Relaxed structures from a DFT study of an O vacancy holding one H in amorphous In-Zn oxide (In:Zn = 1:2)

They can include metastable forms and reference structures, such as a clean host or a free molecule. Learned potentials proposed many of the starting structures, and made any amorphous part.

A periodic cell (HIn24O83Zn48, charge +1), relaxed in r2SCAN:
156
Lattice="12.4766 0 0 0 12.4766 0 0 0 12.4766" pbc="T T T"
O 9.563 9.04 0.085
O 8.721 0.601 0.213
O 2.736 9.839 0.236
O 11.235 11.461 0.22
In 0.799 10.597 0.556
In 6.588 12.461 0.583
O 11.806 6.521 0.659
O 11.601 2.245 0.82
In 7.357 9.145 0.832
Zn 9.385 2.309 1.116
Zn 10.409 5.248 1.1
O 5.242 9.26 1.218
O 1.557 4.447 1.266
In 7.344 5.489 1.345
O 4.515 12.208 1.34
Zn 10.748 8.07 1.432
O 4.437 3.04 1.639
O 9.082 6.55 1.622
In 9.685 11.684 1.581
In 3.52 5.056 1.7
O 2.863 7.107 1.739
O 0.091 8.954 1.664
Zn 0.862 7.043 1.825
Zn 3.759 10.471 1.807
O 5.437 5.906 1.918
O 8.09 3.587 2.012
O 7.835 10.866 1.997
In 0.056 3.493 2.202
O 0.925 11.678 2.49
O 6.711 1.023 2.58
Zn 6.199 2.926 2.564
In 4.931 7.779 2.639
O 9.956 1.061 2.672
O 10.928 4.573 2.882
O 7.119 8.254 2.96
Zn 3.087 2.363 3.097
Zn 5.2 0.026 3.275
In 11.926 0.443 3.265
O 1.007 2.043 3.315
O 10.751 11.022 3.403
Zn 8.736 7.313 3.469
O 10.595 8.013 3.467
Zn 12.073 9.516 3.485
O 3.264 9.914 3.618
Zn 8.236 1.074 3.73
Zn 9.08 4.043 3.665
O 3.124 4.247 3.725
Zn 7.316 10.047 3.719
O 0.84 6.785 3.769
O 3.543 0.701 4.023
Zn 2.183 11.618 3.951
O 6.289 4.026 4.13
O 4.124 7.009 4.363
Zn 2.257 8.223 4.38
Zn 1.723 5.246 4.545
In 11.32 6.215 4.455
O 5.958 11.085 4.53
Zn 4.767 5.016 4.57
O 9.148 5.765 4.632
O 8.698 2.632 4.93
H 8.433 9.461 5.043
Zn 9.617 10.828 4.96
O 0.695 9.38 5.113
Zn 0.681 2.53 5.204
O 12.467 4.393 5.241
O 11.734 1.087 5.308
Zn 4.454 10.139 5.256
O 8.492 12.366 5.3
Zn 6.794 2.999 5.657
Zn 9.861 1.379 5.796
O 1.738 12.003 5.89
O 5.793 1.419 6.048
In 3.744 0.939 6.148
O 2.309 5.967 6.245
O 2.299 2.536 6.293
Zn 4.265 6.921 6.342
O 3.386 8.897 6.28
Zn 8.518 5.298 6.385
O 11.429 7.108 6.437
Zn 11.614 9.02 6.389
In 6.665 12.059 6.521
Zn 12.279 12.088 6.484
O 4.738 4.958 6.626
Zn 7.732 8.78 6.625
O 10.799 10.775 6.552
O 4.518 11.491 6.798
In 1.878 10.192 6.947
Zn 11.793 4.222 7.02
Zn 2.957 4.258 7.006
O 5.934 7.952 7.113
O 7.37 3.968 7.288
O 8.597 7.117 7.298
In 1.024 7 7.405
O 9.981 4.469 7.549
O 7.87 10.529 7.471
O 9.756 1.092 7.718
Zn 1.472 1.457 7.848
O 0.458 8.94 7.937
Zn 9.544 11.562 7.894
Zn 8.852 2.892 8.038
O 0.058 2.774 8.149
Zn 5.688 4.365 8.245
Zn 4.349 8.72 8.163
O 3.297 1.069 8.365
In 10.345 6.451 8.416
O 0.251 12.461 8.405
O 12.357 5.655 8.488
O 2.843 7.529 8.563
Zn 11.347 1.359 8.815
In 7.022 7.084 8.758
O 6.433 12.376 8.813
O 2.703 4.324 9.003
O 2.45 10.53 8.973
In 4.291 11.725 8.95
Zn 0.786 4.148 9.311
O 5.269 9.805 9.413
O 5.48 5.95 9.518
Zn 3.51 2.572 9.551
O 5.387 3.08 9.673
Zn 1.415 8.814 9.745
In 7.288 10.546 9.655
O 8.546 5.798 9.846
O 8.014 8.597 9.8
Zn 6.465 1.468 9.869
O 8.352 2.274 9.851
O 9.399 11.37 9.917
Zn 1.125 11.611 9.99
In 3.32 6.172 10.059
O 10.84 7.453 10.277
O 11.08 1.48 10.696
Zn 9.254 0.739 10.826
In 8.097 4.035 10.849
O 0.215 10.003 10.848
O 1.576 7.238 10.968
O 4.231 11.829 11.006
O 0.266 4.421 11.123
In 10.662 10.107 11.068
Zn 12.309 6.451 11.242
In 8.973 7.396 11.237
O 4.302 7.761 11.328
O 3.026 2.271 11.464
Zn 11.316 3.232 11.526
In 4.678 9.855 11.534
Zn 5.638 6.375 11.557
O 6.225 1.571 11.806
O 6.774 10.635 11.805
O 1.344 12.37 11.83
O 3.677 4.981 11.879
In 4.942 3.173 11.986
Zn 1.943 3.83 11.954
O 6.545 4.614 12.054
Zn 3.246 0.42 12.223
Zn 12.143 0.736 12.194
O 9.679 3.993 12.231
O 7.2 7.265 12.348
Zn 2.692 7.877 12.467

A periodic cell (HIn24O83Zn48, charge +1), relaxed in HSE06:
156
Lattice="12.4766 0 0 0 12.4766 0 0 0 12.4766" pbc="T T T"
O 9.566 9.039 0.053
O 8.71 0.614 0.234
O 2.712 9.822 0.23
O 11.218 11.502 0.29
O 11.839 6.534 0.648
In 0.798 10.62 0.584
In 6.584 12.458 0.591
O 11.571 2.275 0.821
In 7.339 9.132 0.819
Zn 9.389 2.328 1.127
Zn 10.422 5.278 1.098
O 5.229 9.209 1.214
O 1.598 4.343 1.275
In 7.358 5.494 1.327
O 4.529 12.175 1.346
Zn 10.753 8.071 1.415
O 4.45 3.045 1.62
O 9.078 6.554 1.627
In 9.658 11.72 1.63
In 3.527 5.043 1.682
O 2.855 7.076 1.694
O 0.078 8.984 1.664
Zn 0.865 7.094 1.841
Zn 3.761 10.433 1.795
O 5.446 5.902 1.884
O 8.097 3.608 2.016
O 7.833 10.847 1.974
In 0.049 3.486 2.201
O 0.905 11.685 2.516
O 6.713 1.024 2.583
Zn 6.202 2.937 2.562
In 4.941 7.743 2.649
O 9.962 1.073 2.697
O 10.947 4.587 2.866
O 7.115 8.248 2.952
Zn 3.073 2.375 3.091
Zn 5.193 0.032 3.273
In 11.912 0.433 3.296
O 0.975 2.034 3.311
O 10.728 11.033 3.426
Zn 8.746 7.315 3.467
O 10.605 8.008 3.458
Zn 12.054 9.523 3.493
O 3.255 9.935 3.618
Zn 9.098 4.051 3.668
O 3.128 4.256 3.703
Zn 7.289 10.043 3.697
Zn 8.225 1.09 3.75
O 0.836 6.805 3.772
O 3.54 0.713 4.03
Zn 2.177 11.626 3.968
O 6.266 4.022 4.134
O 4.134 7.025 4.385
Zn 2.267 8.242 4.413
Zn 1.699 5.235 4.501
In 11.327 6.225 4.455
O 5.96 11.091 4.535
Zn 4.753 5.024 4.591
O 9.168 5.77 4.633
O 8.704 2.64 4.935
H 8.432 9.454 5.035
Zn 9.616 10.835 5.001
O 0.684 9.395 5.126
Zn 0.675 2.517 5.2
O 12.445 4.372 5.21
Zn 4.449 10.149 5.247
O 11.729 1.066 5.324
O 8.485 12.373 5.315
Zn 6.787 3.007 5.658
Zn 9.855 1.378 5.809
O 1.73 11.988 5.918
In 3.759 0.937 6.148
O 5.795 1.413 6.058
O 2.262 5.905 6.206
O 2.303 2.505 6.276
O 3.376 8.921 6.271
Zn 8.534 5.31 6.39
Zn 4.176 6.884 6.422
O 11.452 7.092 6.439
Zn 11.64 9.003 6.408
In 6.656 12.059 6.525
Zn 12.267 12.068 6.502
O 4.721 4.931 6.633
Zn 7.736 8.79 6.644
O 10.795 10.751 6.593
O 4.517 11.496 6.804
Zn 2.943 4.23 7.005
Zn 11.804 4.222 7.007
In 1.89 10.189 6.965
O 5.958 7.955 7.123
O 7.375 3.976 7.281
O 8.623 7.124 7.305
In 1.064 6.965 7.414
O 7.862 10.552 7.477
O 9.992 4.47 7.552
O 9.758 1.106 7.733
Zn 1.473 1.431 7.823
O 0.512 8.889 7.941
Zn 9.529 11.578 7.912
Zn 8.848 2.907 8.046
O 0.071 2.764 8.128
Zn 5.697 4.364 8.246
Zn 4.39 8.737 8.15
O 3.295 1.056 8.361
In 10.37 6.432 8.396
O 3.02 7.356 8.38
O 0.25 12.457 8.422
O 12.382 5.632 8.458
In 7.039 7.083 8.745
Zn 11.361 1.368 8.821
O 6.415 12.377 8.826
O 2.71 4.299 9.003
O 2.429 10.507 8.992
In 4.28 11.725 8.952
Zn 0.796 4.133 9.298
O 5.261 9.829 9.418
O 5.528 5.941 9.529
Zn 3.522 2.556 9.551
O 5.387 3.08 9.677
In 7.267 10.558 9.658
O 8.534 5.815 9.832
O 8.002 8.618 9.776
Zn 1.29 8.869 9.782
Zn 6.466 1.478 9.874
O 8.34 2.315 9.868
O 9.36 11.409 9.944
In 3.364 6.16 10.019
Zn 1.132 11.633 10.015
O 10.853 7.357 10.249
O 11.078 1.489 10.703
Zn 9.238 0.791 10.846
In 8.109 4.08 10.847
O 1.6 7.261 10.866
O 0.139 10.058 10.875
O 4.179 11.798 10.997
O 0.287 4.405 11.113
In 10.612 10.238 11.144
Zn 12.341 6.431 11.228
In 8.992 7.432 11.181
O 4.316 7.767 11.288
O 3.053 2.261 11.463
Zn 11.31 3.251 11.527
In 4.664 9.854 11.527
Zn 5.658 6.383 11.553
O 6.186 1.538 11.808
O 6.749 10.627 11.81
Zn 1.964 3.817 11.942
O 3.684 4.986 11.852
O 1.33 12.379 11.866
In 4.954 3.176 11.977
O 6.557 4.604 12.058
Zn 3.256 0.421 12.229
Zn 12.13 0.757 12.22
O 9.681 4.032 12.219
O 7.238 7.269 12.321
Zn 2.714 7.858 12.424

A periodic cell (HIn24O83Zn48, charge -1), relaxed in r2SCAN:
156
Lattice="12.4766 0 0 0 12.4766 0 0 0 12.4766" pbc="T T T"
O 9.531 9.145 0.118
O 8.681 0.524 0.24
O 11.232 11.438 0.223
O 2.725 9.823 0.264
In 6.553 0.014 0.565
In 0.785 10.582 0.569
O 11.922 6.421 0.681
O 9.234 6.485 0.793
O 11.721 2.174 0.867
In 7.353 9.172 0.883
Zn 10.492 5.103 1.013
Zn 9.295 2.279 1.155
O 1.591 4.303 1.256
Zn 10.683 7.943 1.348
O 5.23 9.274 1.302
O 4.506 12.21 1.332
In 7.364 5.793 1.402
O 4.436 3.012 1.634
In 9.668 11.578 1.599
In 3.478 5.025 1.686
O 2.849 7.087 1.728
O 0.029 8.939 1.652
Zn 0.863 7.086 1.846
Zn 3.745 10.47 1.834
O 8.056 3.759 1.984
O 5.378 5.782 1.958
O 7.873 10.729 2.211
In 0.05 3.495 2.25
O 0.974 11.761 2.42
O 6.727 1.065 2.546
Zn 6.226 3.013 2.519
O 9.927 1.035 2.625
In 4.949 7.7 2.607
O 7.224 7.736 2.61
O 10.877 4.567 2.868
Zn 3.091 2.37 3.085
In 11.928 0.469 3.211
Zn 5.234 0.032 3.262
O 1.036 2.057 3.346
O 10.495 7.888 3.327
O 10.814 11.052 3.406
Zn 11.953 9.419 3.483
O 3.2 9.946 3.631
Zn 8.241 0.988 3.724
Zn 8.938 4.089 3.695
O 3.121 4.258 3.737
O 0.82 6.807 3.784
Zn 2.174 11.668 3.919
O 3.575 0.719 4.017
Zn 8.624 7.685 4.011
Zn 7.394 9.919 3.979
O 6.297 3.989 4.173
In 11.27 6.189 4.418
O 4.143 7.014 4.363
Zn 2.222 8.273 4.391
Zn 4.788 5.024 4.548
Zn 1.726 5.276 4.548
O 5.928 11.074 4.477
O 9.086 5.811 4.647
O 8.69 2.579 4.898
O 0.619 9.375 5.103
Zn 9.832 10.796 5.106
Zn 0.699 2.549 5.224
O 12.467 4.401 5.226
Zn 4.432 10.133 5.243
O 11.74 1.143 5.266
O 8.552 12.261 5.265
H 10.033 9.174 5.47
Zn 6.809 2.943 5.677
Zn 9.864 1.346 5.799
O 1.792 12.023 5.873
O 5.83 1.351 6.048
In 3.765 0.905 6.145
O 3.312 8.905 6.245
O 2.331 2.541 6.3
O 2.307 5.972 6.259
Zn 4.27 6.932 6.338
Zn 7.632 8.744 6.303
Zn 8.497 5.327 6.422
O 11.434 7.02 6.415
Zn 11.477 9.045 6.356
In 6.691 11.979 6.5
Zn 12.391 12.265 6.536
O 4.75 4.966 6.617
O 10.969 11.037 6.777
O 4.55 11.456 6.808
In 1.776 10.181 6.906
Zn 2.981 4.268 6.997
Zn 11.765 4.301 7.009
O 5.847 7.963 7.136
O 7.373 3.95 7.281
O 8.552 7.139 7.305
In 0.96 7.01 7.354
O 7.88 10.473 7.444
O 9.968 4.508 7.575
O 9.745 1.158 7.729
Zn 1.548 1.58 7.917
O 0.362 8.937 7.905
Zn 9.539 11.578 7.939
O 0.043 2.829 8.114
Zn 8.86 2.923 8.08
Zn 5.725 4.428 8.245
Zn 4.276 8.752 8.162
O 3.379 1.091 8.357
O 0.382 0.114 8.478
In 10.297 6.496 8.456
O 12.331 5.714 8.552
O 2.764 7.559 8.559
Zn 11.363 1.374 8.803
In 7.008 7.208 8.766
O 6.445 12.367 8.838
O 2.447 10.51 8.912
In 4.303 11.704 8.947
O 2.7 4.322 8.995
Zn 0.774 4.185 9.294
O 5.28 9.775 9.432
O 5.463 6.01 9.485
Zn 3.575 2.596 9.55
O 5.434 3.13 9.672
Zn 1.358 8.799 9.708
In 7.3 10.54 9.655
Zn 6.491 1.497 9.844
O 8.082 8.627 9.834
O 8.363 2.299 9.895
O 8.545 5.804 9.871
O 9.38 11.38 9.944
In 3.285 6.193 10.035
Zn 1.174 11.61 9.999
O 10.821 7.518 10.319
O 11.102 1.403 10.696
O 0.216 10.011 10.827
Zn 9.254 0.739 10.863
In 8.122 4.058 10.934
O 1.543 7.232 10.959
In 10.65 10.056 11.047
O 4.197 11.79 11
O 0.267 4.382 11.118
Zn 12.283 6.448 11.236
In 8.934 7.366 11.328
O 4.24 7.766 11.319
O 3.078 2.259 11.443
Zn 5.595 6.358 11.517
Zn 11.396 3.122 11.553
In 4.685 9.831 11.561
O 6.224 1.597 11.787
O 3.662 4.982 11.847
O 6.747 10.659 11.849
O 1.377 12.345 11.835
Zn 1.948 3.778 11.923
In 4.977 3.22 11.997
O 6.564 4.678 12.105
Zn 3.258 0.417 12.232
Zn 12.162 0.673 12.213
O 9.718 3.743 12.254
O 7.016 7.416 12.262
Zn 2.646 7.87 12.461

A periodic cell (HIn24O83Zn48, charge -1), relaxed in HSE06:
156
Lattice="12.4766 0 0 0 12.4766 0 0 0 12.4766" pbc="T T T"
O 9.545 9.133 0.068
O 8.673 0.539 0.257
O 2.712 9.819 0.274
O 11.221 11.473 0.284
In 6.548 0.011 0.57
In 0.787 10.596 0.596
O 11.951 6.408 0.698
O 9.245 6.492 0.746
O 11.695 2.208 0.865
In 7.354 9.158 0.857
Zn 10.489 5.115 1.021
Zn 9.313 2.3 1.154
O 1.632 4.221 1.276
Zn 10.695 7.935 1.321
O 5.236 9.243 1.31
O 4.519 12.189 1.339
In 7.385 5.799 1.359
O 4.449 3.02 1.624
In 9.647 11.624 1.641
In 3.488 5.021 1.68
O 2.845 7.064 1.72
O 0.022 8.958 1.653
Zn 3.759 10.442 1.834
O 5.389 5.786 1.868
Zn 0.866 7.114 1.87
O 8.075 3.785 1.98
In 0.05 3.495 2.246
O 7.879 10.707 2.179
O 0.95 11.777 2.439
O 6.732 1.062 2.544
Zn 6.24 3.021 2.502
O 9.936 1.055 2.644
In 4.986 7.662 2.596
O 7.248 7.708 2.571
O 10.901 4.576 2.865
Zn 3.077 2.388 3.081
In 11.916 0.466 3.245
Zn 5.222 0.05 3.262
O 1.006 2.056 3.347
O 10.506 7.869 3.308
O 10.789 11.071 3.418
Zn 11.909 9.426 3.482
O 3.183 9.969 3.635
Zn 8.234 1.007 3.74
Zn 8.938 4.092 3.703
O 3.128 4.271 3.727
O 0.832 6.846 3.808
Zn 2.163 11.686 3.933
O 3.565 0.737 4.026
Zn 8.634 7.665 3.982
Zn 7.367 9.929 3.957
O 6.305 3.971 4.166
In 11.279 6.194 4.421
O 4.252 6.984 4.359
Zn 2.17 8.344 4.406
Zn 1.74 5.3 4.542
O 5.914 11.088 4.481
Zn 4.805 5.01 4.558
O 9.107 5.807 4.652
O 8.694 2.582 4.909
O 0.584 9.429 5.108
Zn 9.827 10.806 5.132
Zn 0.701 2.55 5.225
O 0.003 4.407 5.21
Zn 4.418 10.136 5.24
O 11.74 1.132 5.284
O 8.538 12.267 5.275
H 10.031 9.162 5.439
Zn 6.801 2.938 5.683
Zn 9.86 1.341 5.811
O 1.786 12.012 5.901
O 5.822 1.34 6.057
In 3.767 0.902 6.15
O 3.284 8.893 6.218
O 2.339 2.53 6.297
O 2.321 5.976 6.253
Zn 4.28 6.925 6.33
Zn 7.624 8.744 6.327
Zn 8.502 5.327 6.426
O 11.447 7.021 6.409
Zn 11.475 9.044 6.366
In 6.671 11.973 6.493
Zn 12.375 12.242 6.55
O 4.753 4.949 6.621
O 10.946 11.027 6.809
O 4.538 11.452 6.811
In 1.787 10.176 6.923
Zn 2.982 4.269 6.999
Zn 11.784 4.296 7.001
O 5.843 7.96 7.162
O 7.372 3.949 7.279
In 0.978 7.006 7.344
O 8.557 7.131 7.311
O 7.861 10.495 7.447
O 9.978 4.499 7.57
O 9.748 1.169 7.743
Zn 1.551 1.556 7.904
O 0.384 8.921 7.898
Zn 9.511 11.597 7.95
O 0.057 2.816 8.106
Zn 8.854 2.93 8.084
Zn 4.279 8.732 8.186
Zn 5.727 4.435 8.254
O 3.381 1.083 8.359
In 10.314 6.46 8.433
O 0.38 0.106 8.486
O 12.361 5.679 8.486
O 2.775 7.539 8.551
Zn 11.376 1.378 8.812
In 7.021 7.198 8.771
O 2.438 10.501 8.92
In 4.295 11.7 8.948
O 6.426 12.361 8.852
O 2.715 4.319 8.998
Zn 0.79 4.18 9.28
O 5.27 9.787 9.438
O 5.462 6.024 9.485
Zn 3.585 2.592 9.551
O 5.435 3.131 9.678
Zn 1.313 8.794 9.717
In 7.279 10.538 9.654
O 8.078 8.638 9.813
Zn 6.485 1.499 9.851
O 8.35 2.321 9.906
O 8.503 5.804 9.851
In 3.291 6.195 10.033
O 9.344 11.414 9.963
Zn 1.165 11.599 10.012
O 10.83 7.361 10.286
O 11.102 1.399 10.705
O 0.16 10.026 10.838
Zn 9.239 0.78 10.876
In 8.13 4.083 10.926
O 1.548 7.234 10.95
O 4.161 11.762 10.992
O 0.29 4.356 11.107
In 10.623 10.197 11.112
Zn 12.302 6.411 11.249
In 8.96 7.377 11.283
O 4.246 7.775 11.312
O 3.097 2.251 11.444
Zn 11.39 3.131 11.543
Zn 5.599 6.357 11.52
In 4.678 9.83 11.558
O 6.19 1.571 11.791
O 3.665 4.981 11.833
Zn 1.967 3.772 11.924
O 6.729 10.656 11.854
O 1.361 12.339 11.857
In 4.983 3.22 11.994
O 6.572 4.662 12.093
Zn 3.261 0.412 12.225
Zn 12.161 0.694 12.242
O 9.718 3.764 12.235
O 7.043 7.418 12.225
Zn 2.662 7.866 12.457

A periodic cell (HIn24O83Zn48, charge +1), relaxed in r2SCAN:
156
Lattice="12.4766 0 0 0 12.4766 0 0 0 12.4766" pbc="T T T"
O 9.548 9.05 0.089
O 8.71 0.57 0.235
O 2.712 9.829 0.238
O 11.222 11.448 0.248
In 0.783 10.582 0.482
In 6.576 12.46 0.586
O 11.773 6.551 0.683
O 11.538 2.252 0.837
In 7.319 9.149 0.88
Zn 9.364 2.276 1.127
Zn 10.374 5.265 1.117
O 5.197 9.243 1.193
O 1.537 4.405 1.262
In 7.298 5.461 1.319
O 4.495 12.209 1.348
Zn 10.754 8.128 1.379
O 4.428 3.034 1.628
In 9.665 11.627 1.627
In 3.493 5.046 1.676
O 9.021 6.513 1.679
O 2.821 7.093 1.74
O 0.075 8.983 1.688
Zn 3.744 10.468 1.807
O 5.404 5.877 1.949
Zn 0.832 7.055 1.856
O 8.072 3.561 1.991
O 7.832 10.81 2.076
In 0.034 3.476 2.212
O 6.708 1.007 2.582
Zn 6.186 2.901 2.566
In 4.884 7.769 2.626
O 0.883 11.602 2.592
O 9.934 1.013 2.694
O 10.915 4.571 2.895
O 7.021 8.221 2.971
Zn 3.094 2.365 3.078
In 11.878 0.443 3.323
O 0.99 2.007 3.309
Zn 5.225 12.444 3.284
O 10.421 7.945 3.399
Zn 0.024 9.905 3.406
Zn 8.529 7.176 3.514
O 10.755 10.945 3.47
Zn 9.05 4.01 3.65
O 3.242 9.938 3.622
O 3.098 4.243 3.713
Zn 8.212 1.021 3.76
O 0.758 6.761 3.78
H 10.435 8.817 3.821
Zn 7.437 9.933 3.896
O 3.581 0.733 4.03
Zn 2.265 11.698 3.976
O 6.283 4.015 4.125
O 4.058 7.009 4.35
Zn 2.279 8.193 4.45
Zn 4.745 4.99 4.548
Zn 1.712 5.253 4.544
In 11.302 6.132 4.505
O 5.97 11.055 4.523
O 9.144 5.722 4.65
O 8.687 2.615 4.924
Zn 9.507 10.711 5.04
O 0.717 9.368 5.126
Zn 0.701 2.519 5.206
O 11.729 1.115 5.341
O 12.466 4.369 5.267
Zn 4.476 10.118 5.256
O 8.507 12.371 5.346
Zn 6.797 2.992 5.657
Zn 9.846 1.372 5.818
O 1.724 12.034 5.898
O 5.809 1.41 6.063
In 3.765 0.962 6.168
O 2.304 5.988 6.235
O 2.308 2.55 6.3
Zn 4.328 6.925 6.314
O 3.375 8.901 6.274
Zn 8.506 5.305 6.419
O 11.423 7.132 6.409
Zn 7.843 8.842 6.375
Zn 11.606 9.051 6.391
In 6.66 12.029 6.517
Zn 12.266 12.105 6.512
O 4.739 4.961 6.606
O 10.802 10.802 6.576
O 4.496 11.491 6.798
In 1.888 10.219 6.948
Zn 11.785 4.205 7.05
Zn 2.952 4.284 7.004
O 5.93 7.991 7.042
O 7.363 3.965 7.29
O 8.614 7.157 7.257
In 1.022 7.019 7.399
O 7.867 10.523 7.487
O 9.975 4.476 7.565
O 9.759 1.111 7.744
Zn 1.476 1.474 7.857
O 0.453 8.959 7.923
Zn 9.521 11.578 7.897
Zn 8.843 2.889 8.043
Zn 4.351 8.713 8.141
O 0.066 2.787 8.185
Zn 5.695 4.405 8.246
O 0.254 0.01 8.425
O 3.3 1.079 8.371
In 10.332 6.475 8.414
O 12.344 5.68 8.479
O 2.818 7.557 8.58
In 7.027 7.184 8.676
Zn 11.345 1.372 8.84
O 6.409 12.383 8.826
O 2.696 4.346 8.998
O 2.434 10.547 8.979
In 4.284 11.723 8.954
Zn 0.781 4.187 9.324
O 5.259 9.793 9.413
Zn 3.507 2.593 9.541
O 5.489 6.019 9.466
O 5.381 3.11 9.669
Zn 1.412 8.824 9.735
In 7.275 10.561 9.654
O 8.527 5.837 9.812
O 8.013 8.624 9.812
Zn 6.45 1.486 9.865
O 8.335 2.286 9.864
O 9.384 11.394 9.93
Zn 1.122 11.636 9.995
In 3.311 6.186 10.06
O 10.827 7.471 10.288
O 11.056 1.49 10.718
Zn 9.226 0.75 10.844
In 8.099 4.074 10.818
O 0.192 10.017 10.836
O 1.551 7.25 10.974
O 4.194 11.81 11.01
O 0.239 4.437 11.133
In 10.631 10.121 11.058
In 8.948 7.41 11.229
Zn 12.287 6.465 11.256
O 4.286 7.751 11.331
O 3.015 2.267 11.449
Zn 11.287 3.248 11.534
Zn 5.68 6.417 11.475
In 4.669 9.846 11.532
O 6.196 1.565 11.805
O 6.761 10.635 11.823
Zn 1.92 3.818 11.94
O 3.639 4.971 11.867
O 1.319 12.389 11.855
In 4.93 3.183 11.972
O 6.522 4.636 12.009
Zn 3.245 0.43 12.225
Zn 12.097 0.737 12.218
O 9.66 4.041 12.219
O 7.194 7.277 12.362
Zn 2.676 7.866 12.469

A periodic cell (HIn24O83Zn48, charge +1), relaxed in HSE06:
156
Lattice="12.4766 0 0 0 12.4766 0 0 0 12.4766" pbc="T T T"
O 9.567 9.042 0.046
O 8.703 0.573 0.248
O 2.702 9.827 0.24
O 11.215 11.472 0.294
In 0.785 10.59 0.487
In 6.572 12.458 0.588
O 11.788 6.548 0.69
O 11.52 2.273 0.836
In 7.305 9.14 0.863
Zn 9.366 2.281 1.136
Zn 10.373 5.278 1.126
O 5.188 9.21 1.185
O 1.572 4.312 1.278
In 7.303 5.463 1.301
Zn 10.765 8.131 1.356
O 4.512 12.188 1.352
O 4.436 3.04 1.619
In 3.495 5.037 1.665
O 9.006 6.504 1.685
O 2.817 7.068 1.722
O 0.076 9.002 1.679
In 9.652 11.65 1.656
Zn 3.752 10.446 1.804
O 5.41 5.864 1.922
Zn 0.832 7.085 1.872
O 8.079 3.575 1.987
O 7.842 10.787 2.049
In 0.026 3.469 2.212
O 6.715 1.004 2.58
Zn 6.194 2.903 2.557
In 4.901 7.737 2.613
O 0.869 11.614 2.611
O 9.944 1.014 2.708
O 10.929 4.573 2.893
O 7.016 8.212 2.953
Zn 3.079 2.378 3.071
In 11.87 0.435 3.349
O 0.96 2.003 3.309
Zn 5.219 12.457 3.285
O 10.431 7.955 3.382
Zn 0.013 9.913 3.407
Zn 8.546 7.187 3.509
O 10.742 10.951 3.476
O 3.239 9.968 3.63
Zn 9.053 4.018 3.652
O 3.097 4.255 3.704
Zn 8.21 1.031 3.773
O 0.745 6.766 3.783
H 10.415 8.831 3.786
Zn 7.413 9.929 3.873
O 3.576 0.749 4.04
Zn 2.255 11.713 3.994
O 6.279 4.004 4.124
O 4.069 7.027 4.34
Zn 1.708 5.265 4.537
In 11.307 6.134 4.506
Zn 2.299 8.216 4.465
O 5.97 11.065 4.525
Zn 4.738 4.967 4.557
O 9.161 5.729 4.651
O 8.696 2.619 4.926
O 0.722 9.373 5.125
Zn 9.505 10.715 5.057
Zn 0.702 2.514 5.205
O 12.467 4.365 5.257
Zn 4.468 10.135 5.255
O 11.728 1.102 5.353
O 8.502 12.375 5.356
Zn 6.801 2.99 5.659
Zn 9.843 1.367 5.829
O 1.714 12.018 5.924
O 5.814 1.402 6.07
In 3.781 0.97 6.173
O 2.304 5.992 6.226
O 2.32 2.54 6.293
Zn 4.334 6.92 6.307
O 3.378 8.91 6.281
Zn 8.518 5.308 6.421
O 11.43 7.121 6.407
Zn 7.854 8.842 6.394
Zn 11.625 9.041 6.39
In 6.653 12.024 6.512
Zn 12.254 12.092 6.528
O 4.734 4.954 6.601
O 10.795 10.786 6.597
O 4.497 11.504 6.799
Zn 11.795 4.203 7.045
Zn 2.946 4.288 7.007
In 1.895 10.209 6.955
O 5.928 7.977 7.059
O 7.364 3.969 7.285
O 8.623 7.15 7.269
In 1.036 7.011 7.4
O 7.853 10.542 7.495
O 9.983 4.474 7.57
O 9.76 1.122 7.757
Zn 1.481 1.452 7.839
O 0.472 8.941 7.916
Zn 9.508 11.586 7.905
Zn 8.836 2.898 8.054
O 0.082 2.78 8.172
Zn 5.698 4.412 8.247
Zn 4.353 8.704 8.153
O 0.252 0.009 8.437
O 3.306 1.076 8.368
O 12.364 5.663 8.444
In 10.347 6.451 8.396
O 2.829 7.532 8.571
In 7.032 7.175 8.672
Zn 11.358 1.381 8.845
O 6.393 12.382 8.841
O 2.705 4.346 9.001
O 2.426 10.54 8.978
In 4.277 11.722 8.951
Zn 0.789 4.183 9.312
O 5.249 9.805 9.415
Zn 3.519 2.591 9.54
O 5.489 6.029 9.462
O 5.384 3.116 9.673
Zn 1.385 8.823 9.739
In 7.254 10.565 9.652
O 8.488 5.842 9.803
O 7.994 8.636 9.789
Zn 6.447 1.494 9.872
O 8.325 2.316 9.881
O 9.359 11.413 9.947
Zn 1.118 11.626 10.001
In 3.317 6.186 10.059
O 10.825 7.357 10.264
O 11.054 1.493 10.724
In 8.104 4.101 10.822
O 0.15 10.029 10.85
Zn 9.216 0.781 10.854
O 1.555 7.252 10.964
O 4.163 11.785 10.999
O 0.257 4.413 11.125
In 10.611 10.223 11.11
In 8.957 7.435 11.177
Zn 12.3 6.439 11.261
O 4.295 7.757 11.317
O 3.038 2.259 11.447
Zn 11.279 3.258 11.535
Zn 5.696 6.425 11.463
In 4.663 9.846 11.527
O 6.17 1.548 11.811
O 6.744 10.631 11.825
Zn 1.935 3.803 11.937
O 3.642 4.97 11.858
O 1.306 12.386 11.871
In 4.935 3.185 11.97
O 6.526 4.631 12.009
Zn 3.249 0.424 12.217
Zn 12.091 0.751 12.234
O 9.662 4.071 12.204
O 7.224 7.283 12.338
Zn 2.694 7.864 12.459
